Relaxed structures from a DFT study of an O vacancy near the interface of amorphous Al2O3 on β-Ga2O3(-201)

They can include metastable forms and reference structures, such as a clean host or a free molecule. Learned potentials proposed many of the starting structures, and made any amorphous part.

A reaction's end (Al48Ga60H2O161), relaxed in r2SCAN:
271
Lattice="10.5862 0 0 0.3246 10.5813 0 0 0 25.3893" pbc="T T T"
Al 0.465 9.93 0.026
Ga 5.974 8.677 0.125
Ga 3.682 6.656 0.215
Ga 9.881 2.255 0.342
Ga 7.834 0.141 0.419
Ga 1.692 4.234 0.435
O 3.381 4.853 0.819
O 5.451 6.94 0.788
O 7.609 9.074 1.036
O 0.987 2.671 1.083
O 0.4 5.513 1.071
O 4.766 9.949 1.103
O 9.596 0.467 1.177
O 3.883 1.908 1.235
O 6.208 4.016 1.156
O 8.39 6.132 1.163
O 6.655 1.43 1.263
O 2.614 7.69 1.284
O 10.493 8.491 1.309
O 1.853 10.427 1.311
O 8.817 3.385 1.409
Ga 6.462 5.882 2.022
Ga 4.345 3.76 2.083
Ga 2.082 1.601 2.225
Ga 1.044 7.185 2.244
Ga 8.696 8.023 2.185
Ga 3.217 9.274 2.166
Ga 5.073 0.79 2.417
Ga 7.275 2.897 2.479
Ga 9.386 4.946 2.479
Ga 10.848 10.111 2.627
O 4.943 5.308 3.129
O 2.769 3.209 3.163
O 7.127 7.36 3.159
O 3.321 0.386 3.295
O 5.507 2.526 3.329
O 9.899 6.718 3.257
O 7.668 4.639 3.355
O 2.078 6.031 3.425
O 4.295 8.189 3.418
O 1.497 8.834 3.407
O 0.635 1.076 3.485
O 9.265 9.445 3.456
O 6.461 10.255 3.509
O 8.331 1.764 3.596
O 10.528 3.928 3.566
Ga 3.789 6.497 3.955
Ga 5.994 8.535 4.019
Ga 10.015 2.264 4.146
Ga 1.666 4.358 4.068
Ga 7.8 0.101 4.155
Ga 9.756 6.899 5.129
Ga 3.195 0.537 5.151
Ga 5.378 2.66 5.187
Ga 7.562 4.782 5.206
Ga 1.388 8.968 5.248
O 4.897 0.971 5.712
O 7.075 3.093 5.743
O 9.269 5.221 5.715
O 0.853 7.292 5.736
O 3.074 9.448 5.751
O 4.227 3.856 5.937
O 1.496 4.501 5.931
O 6.413 5.981 5.937
O 3.67 6.619 5.861
O 5.87 8.724 5.902
O 7.691 0.268 5.995
O 2.062 1.732 5.958
O 9.875 2.401 5.991
O 8.611 8.071 5.951
O 10.798 10.179 5.981
Ga 4.856 5.401 6.936
Ga 4.105 8.368 6.941
Ga 0.506 1.15 6.984
Ga 8.11 2.042 7.005
Ga 2.678 3.269 6.971
Ga 10.293 4.162 6.978
Ga 1.903 6.25 6.952
Ga 7.06 7.5 6.965
Ga 9.239 9.602 6.989
Ga 6.261 10.494 6.968
O 2.529 7.798 7.948
O 9.321 0.794 7.998
O 6.546 1.457 7.996
O 0.919 2.918 7.99
O 8.734 3.595 7.989
O 3.11 5.04 7.981
O 0.352 5.681 7.997
O 5.283 7.141 7.97
O 7.468 9.247 8.001
O 4.728 9.907 7.985
O 1.543 0.082 8.219
O 3.721 2.204 8.197
O 5.9 4.346 8.201
O 8.092 6.435 8.216
O 10.27 8.542 8.229
Ga 3.242 0.518 8.759
Ga 5.404 2.672 8.755
Ga 7.586 4.77 8.809
Ga 9.783 6.863 8.802
Ga 1.386 8.976 8.775
Ga 9.19 0.962 9.85
Ga 0.786 3.076 9.85
Ga 2.975 5.178 9.849
Ga 5.168 7.284 9.836
Ga 7.377 9.373 9.864
O 0.299 1.392 10.419
O 2.49 3.493 10.396
O 4.665 5.618 10.429
O 6.861 7.702 10.416
O 9.046 9.866 10.444
O 8.014 2.231 10.492
O 3.141 0.651 10.618
O 5.283 2.806 10.619
O 10.212 4.298 10.587
O 1.815 6.374 10.632
O 3.99 8.479 10.57
O 1.253 9.115 10.632
O 5.933 0.007 10.691
O 7.463 4.927 10.675
O 9.653 7.035 10.667
Ga 1.365 0.293 11.62
Ga 6.49 1.618 11.582
Ga 3.53 2.424 11.644
Ga 8.688 3.696 11.63
Ga 2.461 7.894 11.639
Ga 4.654 9.982 11.644
Ga 5.693 4.553 11.685
Ga 0.255 5.806 11.675
Ga 7.874 6.666 11.726
Ga 10.078 8.77 11.69
H 8.035 0.922 12.343
O 2 1.821 12.633
O 4.134 3.967 12.649
O 4.732 1.205 12.685
O 6.931 3.265 12.713
O 6.325 6.038 12.728
O 8.48 8.242 12.664
O 2.881 9.617 12.655
O 10.748 10.294 12.658
O 9.766 2.674 12.815
O 1.3 4.705 12.824
O 9.11 5.448 12.763
O 0.665 7.546 12.779
O 5.591 8.783 12.797
O 3.421 6.833 12.932
H 6.702 0.201 13.288
Ga 9.257 0.969 13.284
Ga 0.861 3.033 13.393
Ga 2.96 5.141 13.446
Ga 5.112 7.192 13.499
Ga 7.235 9.309 13.466
Al 2.804 9.713 14.427
Al 4.689 1.18 14.493
Al 6.896 3.358 14.524
Al 9.141 5.48 14.588
Al 0.566 7.625 14.596
O 4.468 10.124 14.922
O 6.317 1.733 14.98
O 1.305 0.226 15.134
O 9.048 0.925 15.116
O 8.554 3.854 15.056
O 0.195 5.951 15.103
O 2.173 8.217 15.149
O 0.751 2.906 15.217
O 5.673 4.497 15.205
O 3.542 2.278 15.342
O 2.884 5.019 15.253
O 8.008 6.639 15.323
O 5.308 7.319 15.341
O 7.261 9.369 15.336
O 9.989 8.717 15.405
Al 6.431 6.035 15.935
Al 1.867 1.693 15.991
Al 7.307 0.634 16.107
Al 4.068 3.866 16.09
Al 10.489 10.33 16.144
Al 9.645 2.732 16.212
Al 5.564 9.007 16.196
Al 1.365 5.139 16.44
Al 8.449 8.251 16.42
O 7.979 2.243 17.041
Al 2.337 8.297 16.958
O 5.642 0.109 17.059
O 0.088 1.352 17.092
O 10.482 4.16 17.182
O 8.729 10.195 17.235
O 1.504 6.766 17.337
O 3.944 9.037 17.258
O 2.655 4.158 17.423
O 6.931 5.206 17.402
O 6.729 8.017 17.374
O 1.034 9.442 17.441
O 2.594 1.025 17.54
O 5.093 3.481 17.659
O 9.304 7.162 17.707
Al 4.088 0.133 17.911
Al 6.981 3.374 18.081
Al 1.059 0.413 18.271
Al 8.201 5.916 18.372
Al 3.816 4.096 18.718
Al 0.323 7.4 18.684
Al 7.796 0.508 18.814
Al 10.222 4.085 18.916
O 8.47 4.225 18.987
Al 6.622 8.238 19.134
O 6.63 1.887 19.16
O 10.71 5.724 19.555
O 2.1 7.884 19.622
O 4.366 0.426 19.662
O 4.178 5.543 19.657
O 7.48 6.773 19.738
O 4.917 8.32 19.721
O 7.545 9.606 19.709
O 1.163 0.153 19.943
O 9.143 0.667 19.889
O 0.47 2.85 19.851
O 10.297 8.563 19.92
O 3.492 2.921 19.998
Al 3.604 7.154 20.115
Al 5.22 2.045 20.273
Al 1.944 3.047 20.816
Al 1.23 9.085 20.842
Al 4.408 9.697 20.795
Al 10.53 1.255 20.897
Al 9.056 9.583 20.867
O 5.821 3.7 20.966
Al 5.034 5.278 21.337
Al 0.331 5.801 21.303
Al 7.989 6.473 21.409
O 1.668 4.638 21.667
O 9.246 5.219 21.842
O 4.085 6.838 21.802
O 2.91 9.41 21.767
O 8.644 8.014 21.93
O 10.602 10.221 21.919
O 5.399 1.455 21.973
O 1.575 1.802 21.952
O 0.905 7.305 22.001
O 6.407 6.22 22.087
O 5.539 9.299 22.087
O 9.499 2.193 22.235
O 8.144 10.531 22.32
Al 6.159 0.05 22.747
Al 5.611 3.116 22.759
O 4.292 4.387 22.762
Al 5.48 7.624 22.829
Al 8.895 3.717 22.898
Al 9.264 0.63 23.212
Al 2.652 4.744 23.167
O 7.196 3.689 23.49
Al 3.1 9.395 23.556
Al 1.74 1.705 23.677
Al 0.976 7.355 23.734
Al 8.625 8.279 23.679
O 6.916 7.951 23.996
O 3.056 0.515 24.101
O 2.064 3.392 24.15
O 2.189 6.114 24.216
O 9.863 7.027 24.243
O 4.263 8.14 24.189
O 1.524 8.937 24.262
O 0.24 1.014 24.357
O 5.274 2.403 24.407
O 9.757 4.129 24.413
O 9.414 9.716 24.405
O 6.2 10.485 24.503
O 8.261 1.662 24.677
Al 4.489 0.959 25.146
Al 6.82 2.871 25.147
Al 9.583 5.643 25.299

A reaction's end (Al48Ga60O161), relaxed in r2SCAN:
269
Lattice="10.5862 0 0 0.3246 10.5813 0 0 0 25.3893" pbc="T T T"
Al 0.46 9.936 0.028
Ga 5.969 8.681 0.122
Ga 3.676 6.66 0.214
Ga 9.877 2.256 0.346
Ga 7.828 0.143 0.419
Ga 1.687 4.237 0.44
O 3.376 4.857 0.825
O 5.446 6.942 0.788
O 7.602 9.077 1.039
O 0.983 2.674 1.089
O 0.395 5.517 1.076
O 4.763 9.951 1.107
O 9.591 0.468 1.18
O 3.88 1.91 1.241
O 6.205 4.018 1.162
O 8.386 6.135 1.168
O 6.65 1.431 1.269
O 2.61 7.691 1.289
O 10.487 8.491 1.315
O 1.848 10.428 1.317
O 8.814 3.385 1.415
Ga 6.456 5.884 2.022
Ga 4.34 3.761 2.087
Ga 2.077 1.601 2.232
Ga 1.039 7.185 2.248
Ga 8.689 8.024 2.188
Ga 3.214 9.275 2.168
Ga 5.071 0.789 2.418
Ga 7.271 2.895 2.483
Ga 9.383 4.945 2.481
Ga 10.842 10.111 2.631
O 4.939 5.308 3.132
O 2.765 3.208 3.168
O 7.121 7.359 3.161
O 3.317 0.384 3.301
O 5.505 2.524 3.336
O 9.895 6.714 3.266
O 7.667 4.636 3.362
O 2.072 6.03 3.432
O 4.288 8.188 3.423
O 1.489 8.832 3.413
O 0.628 1.076 3.491
O 9.259 9.445 3.461
O 6.455 10.254 3.517
O 8.326 1.764 3.605
O 10.521 3.928 3.577
Ga 3.785 6.495 3.958
Ga 5.988 8.534 4.022
Ga 1.661 4.356 4.073
Ga 7.795 0.099 4.163
Ga 10.01 2.262 4.156
Ga 9.756 6.884 5.137
Ga 3.194 0.525 5.157
Ga 5.379 2.649 5.193
Ga 7.56 4.771 5.211
Ga 1.384 8.957 5.254
O 4.895 0.962 5.724
O 9.265 5.208 5.736
O 0.851 7.281 5.749
O 7.075 3.084 5.758
O 3.07 9.437 5.759
O 4.225 3.844 5.94
O 1.493 4.491 5.938
O 6.411 5.971 5.94
O 3.667 6.61 5.867
O 5.866 8.716 5.906
O 7.689 0.261 6.005
O 2.058 1.719 5.961
O 9.868 2.39 6.005
O 8.611 8.059 5.956
O 10.795 10.168 5.989
Ga 4.854 5.39 6.937
Ga 4.103 8.358 6.948
Ga 0.507 1.135 6.992
Ga 8.108 2.028 7.019
Ga 2.676 3.256 6.97
Ga 10.287 4.144 6.994
Ga 1.902 6.235 6.96
Ga 7.057 7.49 6.965
Ga 9.238 9.589 6.995
Ga 6.258 10.485 6.979
O 9.317 0.777 8.014
O 6.545 1.449 8.013
O 0.917 2.901 7.993
O 8.732 3.568 8.031
O 3.11 5.025 7.984
O 0.355 5.657 8.014
O 5.284 7.131 7.974
O 2.534 7.779 7.966
O 7.465 9.234 8
O 4.725 9.894 7.997
O 1.548 0.063 8.222
O 3.715 2.19 8.198
O 5.899 4.334 8.2
O 8.092 6.423 8.219
O 10.275 8.524 8.231
Ga 3.242 0.508 8.777
Ga 5.393 2.664 8.76
Ga 7.58 4.765 8.817
Ga 9.785 6.847 8.805
Ga 1.389 8.96 8.785
Ga 5.181 7.263 9.839
Ga 9.212 0.894 9.871
Ga 0.787 3.041 9.852
Ga 2.983 5.157 9.852
Ga 7.37 9.355 9.863
O 0.321 1.35 10.402
O 2.489 3.472 10.389
O 4.677 5.596 10.417
O 6.874 7.679 10.417
O 9.051 9.802 10.435
O 3.151 0.645 10.637
O 5.276 2.798 10.624
O 10.211 4.219 10.645
O 4.032 8.452 10.63
O 1.274 9.085 10.643
O 5.923 0.002 10.663
O 8.034 2.064 10.677
O 7.471 4.874 10.684
O 1.838 6.335 10.675
O 9.68 6.977 10.669
Ga 6.428 1.598 11.607
Ga 4.664 9.987 11.647
Ga 1.337 0.276 11.656
Ga 3.508 2.427 11.656
Ga 8.673 3.644 11.684
Ga 5.689 4.562 11.704
Ga 0.268 5.751 11.696
Ga 7.9 6.65 11.732
Ga 2.476 7.871 11.672
Ga 10.104 8.723 11.691
O 1.981 1.808 12.637
O 4.12 3.971 12.646
O 10.684 10.294 12.631
O 4.772 1.195 12.712
O 6.909 3.268 12.73
O 6.331 6.079 12.703
O 8.529 8.195 12.664
O 2.889 9.615 12.673
O 9.642 2.488 12.841
O 9.119 5.405 12.778
O 0.705 7.522 12.792
O 5.776 8.984 12.838
O 1.287 4.641 12.856
O 3.506 6.858 12.946
Ga 8.976 0.779 13.293
Ga 0.754 2.951 13.384
Ga 7.499 9.581 13.354
Ga 2.958 5.163 13.452
Ga 5.214 7.341 13.454
Al 2.796 9.731 14.444
Al 4.68 1.207 14.525
Al 6.895 3.374 14.538
Al 9.143 5.497 14.603
Al 0.57 7.642 14.607
O 4.454 10.153 14.927
O 6.33 1.731 14.952
O 1.306 0.249 15.145
O 8.547 3.876 15.062
O 0.194 5.973 15.113
O 9.078 0.986 15.174
O 0.736 2.918 15.214
O 5.672 4.519 15.2
O 2.173 8.233 15.159
O 7.275 9.508 15.241
O 2.883 5.055 15.261
O 8.017 6.675 15.314
O 5.342 7.383 15.304
O 3.538 2.31 15.35
O 9.995 8.757 15.393
Al 6.433 6.072 15.907
Al 1.859 1.723 16.006
Al 7.327 0.666 16.112
Al 4.064 3.902 16.092
Al 5.581 9.066 16.145
Al 10.51 10.366 16.144
Al 9.638 2.721 16.192
Al 1.358 5.154 16.441
Al 8.459 8.305 16.407
O 5.641 0.147 17.045
Al 2.348 8.31 16.966
O 0.108 1.376 17.116
O 7.963 2.266 17.05
O 10.476 4.174 17.176
O 3.956 9.053 17.25
O 8.725 10.205 17.243
O 1.508 6.781 17.342
O 6.752 8.094 17.33
O 2.646 4.166 17.422
O 6.921 5.254 17.387
O 1.042 9.456 17.445
O 2.606 1.041 17.544
O 5.092 3.514 17.659
O 9.309 7.194 17.694
Al 4.095 0.143 17.909
Al 6.972 3.405 18.083
Al 1.075 0.425 18.277
Al 8.205 5.946 18.351
Al 3.807 4.109 18.718
Al 0.322 7.423 18.678
Al 7.791 0.533 18.816
Al 10.212 4.102 18.908
O 8.459 4.257 18.977
Al 6.625 8.271 19.104
O 6.623 1.913 19.165
O 10.702 5.744 19.549
O 2.103 7.907 19.621
O 4.368 0.438 19.662
O 4.169 5.555 19.658
O 7.479 6.805 19.714
O 4.922 8.334 19.71
O 7.537 9.632 19.709
O 9.135 0.687 19.894
O 0.457 2.873 19.857
O 10.296 8.582 19.919
O 1.16 0.172 19.95
O 3.484 2.934 19.999
Al 3.605 7.171 20.11
Al 5.213 2.059 20.276
Al 1.935 3.063 20.816
Al 1.228 9.103 20.843
Al 4.41 9.707 20.792
Al 10.522 1.273 20.898
Al 9.051 9.602 20.864
O 5.811 3.714 20.971
Al 5.026 5.293 21.337
Al 0.324 5.817 21.297
Al 7.984 6.492 21.387
O 1.662 4.654 21.669
O 9.238 5.235 21.836
O 4.083 6.856 21.799
O 2.91 9.425 21.767
O 8.64 8.029 21.924
O 10.597 10.237 21.921
O 5.393 1.469 21.977
O 1.569 1.82 21.955
O 0.901 7.318 22
O 6.406 6.235 22.072
O 5.537 9.312 22.087
O 9.493 2.208 22.24
O 8.139 10.544 22.324
Al 6.154 0.063 22.748
Al 5.605 3.131 22.763
O 4.288 4.406 22.768
Al 5.479 7.636 22.824
Al 8.889 3.736 22.897
Al 9.259 0.642 23.213
Al 2.645 4.755 23.169
O 7.191 3.7 23.494
Al 3.1 9.405 23.556
Al 1.735 1.715 23.677
Al 0.974 7.365 23.732
Al 8.622 8.288 23.672
O 6.913 7.958 23.994
O 3.051 0.526 24.105
O 2.058 3.402 24.153
O 2.187 6.126 24.219
O 9.861 7.038 24.243
O 4.263 8.15 24.19
O 1.523 8.946 24.265
O 0.235 1.024 24.362
O 5.269 2.415 24.412
O 9.75 4.143 24.414
O 9.41 9.723 24.406
O 6.195 10.493 24.506
O 8.256 1.669 24.683
Al 4.486 0.969 25.147
Al 6.818 2.88 25.148
Al 9.579 5.656 25.3

A reaction's end (Al48Ga60H2O161), relaxed in HSE06:
271
Lattice="10.5862 0 0 0.3246 10.5813 0 0 0 25.3893" pbc="T T T"
Al 0.463 9.939 0.023
Ga 5.968 8.686 0.11
Ga 3.671 6.662 0.21
Ga 9.874 2.256 0.347
Ga 7.834 0.146 0.418
Ga 1.682 4.24 0.431
O 3.37 4.858 0.814
O 5.443 6.945 0.769
O 7.604 9.08 1.024
O 0.984 2.673 1.074
O 0.394 5.518 1.069
O 4.762 9.953 1.102
O 9.594 0.468 1.173
O 3.882 1.909 1.234
O 6.205 4.015 1.154
O 8.389 6.134 1.165
O 6.65 1.431 1.26
O 2.611 7.691 1.292
O 10.485 8.493 1.317
O 1.845 10.427 1.317
O 8.815 3.383 1.417
Ga 6.449 5.889 2.006
Ga 4.336 3.761 2.071
Ga 2.071 1.602 2.224
Ga 1.035 7.19 2.245
Ga 8.685 8.029 2.181
Ga 3.214 9.278 2.158
Ga 5.067 0.791 2.408
Ga 7.267 2.898 2.473
Ga 9.373 4.947 2.475
Ga 10.839 10.108 2.624
O 2.757 3.214 3.148
O 4.931 5.314 3.107
O 7.111 7.366 3.14
O 3.313 0.387 3.294
O 5.502 2.524 3.327
O 9.888 6.715 3.263
O 7.662 4.635 3.358
O 2.068 6.031 3.426
O 4.286 8.189 3.417
O 1.48 8.833 3.412
O 9.249 9.454 3.447
O 0.616 1.08 3.475
O 6.451 10.256 3.509
O 8.318 1.765 3.601
O 10.515 3.928 3.569
Ga 3.78 6.497 3.943
Ga 5.984 8.537 4.011
Ga 10.002 2.264 4.146
Ga 1.654 4.356 4.057
Ga 7.788 0.103 4.157
Ga 9.755 6.875 5.135
Ga 3.196 0.515 5.15
Ga 5.382 2.639 5.183
Ga 7.56 4.761 5.205
Ga 1.382 8.949 5.251
O 4.894 0.954 5.713
O 7.073 3.076 5.749
O 9.264 5.2 5.726
O 0.85 7.274 5.74
O 3.069 9.428 5.747
O 4.232 3.829 5.94
O 1.497 4.479 5.923
O 6.416 5.963 5.937
O 3.671 6.599 5.852
O 5.87 8.708 5.897
O 7.686 0.25 6
O 2.058 1.703 5.957
O 9.867 2.378 5.996
O 8.616 8.048 5.964
O 10.795 10.155 5.994
Ga 4.853 5.386 6.92
Ga 1.903 6.224 6.947
Ga 4.103 8.352 6.938
Ga 0.504 1.126 6.984
Ga 8.104 2.019 7.015
Ga 2.673 3.246 6.953
Ga 10.285 4.133 6.983
Ga 7.056 7.484 6.96
Ga 9.234 9.583 6.996
Ga 6.255 10.478 6.974
O 2.53 7.773 7.944
O 9.305 0.768 8.015
O 6.533 1.45 7.999
O 0.91 2.891 7.981
O 8.726 3.563 8.013
O 3.108 5.018 7.972
O 0.352 5.649 7.991
O 5.282 7.13 7.963
O 7.458 9.233 8.007
O 4.717 9.893 7.981
O 1.545 0.051 8.212
O 3.706 2.181 8.186
O 5.901 4.336 8.182
O 8.092 6.414 8.213
O 10.274 8.516 8.23
Ga 5.379 2.672 8.728
Ga 3.235 0.501 8.768
Ga 7.579 4.756 8.806
Ga 9.787 6.835 8.788
Ga 1.39 8.949 8.772
Ga 0.782 3.014 9.84
Ga 2.988 5.139 9.84
Ga 5.19 7.249 9.829
Ga 9.205 0.872 9.876
Ga 7.371 9.341 9.875
O 0.315 1.325 10.385
O 2.482 3.456 10.368
O 4.68 5.586 10.396
O 6.884 7.658 10.405
O 9.052 9.778 10.443
O 3.145 0.615 10.624
O 5.268 2.818 10.587
O 9.701 6.939 10.649
O 4.038 8.426 10.626
O 1.29 9.054 10.63
O 8.026 2.039 10.685
O 10.214 4.18 10.651
O 7.48 4.849 10.674
O 1.851 6.303 10.684
O 6.255 10.569 10.707
Ga 1.347 0.258 11.639
Ga 6.385 1.632 11.565
Ga 4.66 9.952 11.643
Ga 3.475 2.436 11.661
Ga 8.674 3.611 11.692
Ga 5.673 4.554 11.695
Ga 0.273 5.717 11.686
Ga 7.908 6.593 11.703
Ga 2.485 7.843 11.674
Ga 10.137 8.691 11.673
O 1.947 1.802 12.616
O 4.096 3.991 12.622
O 8.59 8.09 12.649
O 10.72 10.258 12.619
O 4.694 1.29 12.685
O 6.891 3.25 12.733
O 6.339 6.046 12.69
O 2.914 9.602 12.669
O 9.63 2.45 12.847
O 9.124 5.362 12.773
O 0.728 7.503 12.79
O 5.815 8.899 12.803
O 1.276 4.62 12.864
O 3.508 6.84 12.954
Ga 8.999 0.726 13.305
Ga 0.731 2.932 13.387
Ga 7.614 9.44 13.395
Ga 2.938 5.156 13.461
Ga 5.219 7.295 13.457
H 6.2 0.372 13.848
H 6 10.416 13.825
Al 2.783 9.743 14.438
Al 4.657 1.264 14.536
Al 6.887 3.42 14.545
Al 9.15 5.495 14.6
Al 0.573 7.644 14.604
O 4.417 10.194 14.948
O 1.291 0.253 15.144
O 6.299 1.831 15.059
O 8.545 3.884 15.07
O 0.195 5.981 15.115
O 9.078 0.99 15.197
O 0.721 2.907 15.214
O 5.662 4.564 15.21
O 2.171 8.244 15.157
O 2.87 5.061 15.268
O 8.028 6.67 15.32
O 5.353 7.389 15.306
O 7.328 9.437 15.289
O 3.513 2.343 15.367
O 10.004 8.76 15.401
Al 6.446 6.093 15.935
Al 1.844 1.72 16.014
Al 7.345 0.688 16.142
Al 4.058 3.927 16.112
Al 9.643 2.721 16.198
Al 5.598 9.048 16.169
Al 10.512 10.37 16.158
Al 8.467 8.303 16.422
Al 1.364 5.17 16.452
O 5.655 0.122 17.045
Al 2.348 8.321 16.961
O 0.126 1.38 17.124
O 7.995 2.27 17.085
O 10.493 4.177 17.18
O 1.507 6.798 17.345
O 3.964 9.045 17.251
O 8.734 10.217 17.267
O 2.666 4.206 17.44
O 6.938 5.25 17.395
O 6.751 8.059 17.351
O 1.05 9.464 17.449
O 2.614 1.032 17.54
O 5.099 3.532 17.671
O 9.314 7.2 17.706
Al 4.102 0.135 17.9
Al 6.984 3.412 18.089
Al 1.089 0.426 18.281
Al 8.212 5.953 18.361
Al 3.821 4.124 18.735
Al 0.33 7.426 18.687
Al 7.797 0.538 18.831
Al 10.218 4.109 18.909
O 8.469 4.266 18.982
Al 6.632 8.268 19.12
O 6.624 1.916 19.164
O 10.703 5.749 19.554
O 2.11 7.91 19.629
O 4.37 0.44 19.654
O 4.175 5.565 19.677
O 7.485 6.804 19.726
O 4.927 8.339 19.717
O 7.545 9.631 19.715
O 9.132 0.687 19.916
O 0.456 2.879 19.862
O 10.307 8.588 19.923
O 1.159 0.18 19.952
O 3.483 2.939 20.001
Al 3.61 7.18 20.125
Al 5.213 2.064 20.273
Al 1.933 3.068 20.816
Al 1.234 9.11 20.839
Al 4.414 9.714 20.788
Al 10.524 1.276 20.905
Al 9.061 9.603 20.868
O 5.804 3.716 20.974
Al 5.028 5.298 21.347
Al 0.323 5.817 21.301
Al 7.988 6.491 21.396
O 1.663 4.657 21.667
O 9.239 5.233 21.84
O 4.091 6.862 21.808
O 2.915 9.429 21.762
O 8.65 8.026 21.921
O 10.603 10.238 21.923
O 5.404 1.47 21.97
O 1.565 1.827 21.954
O 0.903 7.313 22.003
O 6.408 6.239 22.077
O 5.536 9.321 22.084
O 9.492 2.206 22.248
O 8.145 10.53 22.337
Al 6.158 0.065 22.748
Al 5.604 3.13 22.758
O 4.287 4.407 22.77
Al 5.483 7.646 22.82
Al 8.887 3.732 22.902
Al 9.265 0.641 23.214
Al 2.644 4.759 23.165
O 7.188 3.691 23.491
Al 3.103 9.409 23.55
Al 1.73 1.72 23.674
Al 0.974 7.369 23.73
Al 8.625 8.302 23.663
O 6.917 7.972 23.983
O 3.047 0.531 24.099
O 2.05 3.409 24.145
O 2.192 6.131 24.214
O 9.861 7.046 24.242
O 4.266 8.16 24.185
O 1.528 8.948 24.262
O 0.236 1.026 24.361
O 5.268 2.412 24.404
O 9.739 4.15 24.415
O 9.418 9.726 24.407
O 6.188 10.496 24.5
O 8.258 1.669 24.684
Al 4.484 0.969 25.14
Al 6.815 2.871 25.142
Al 9.58 5.663 25.297
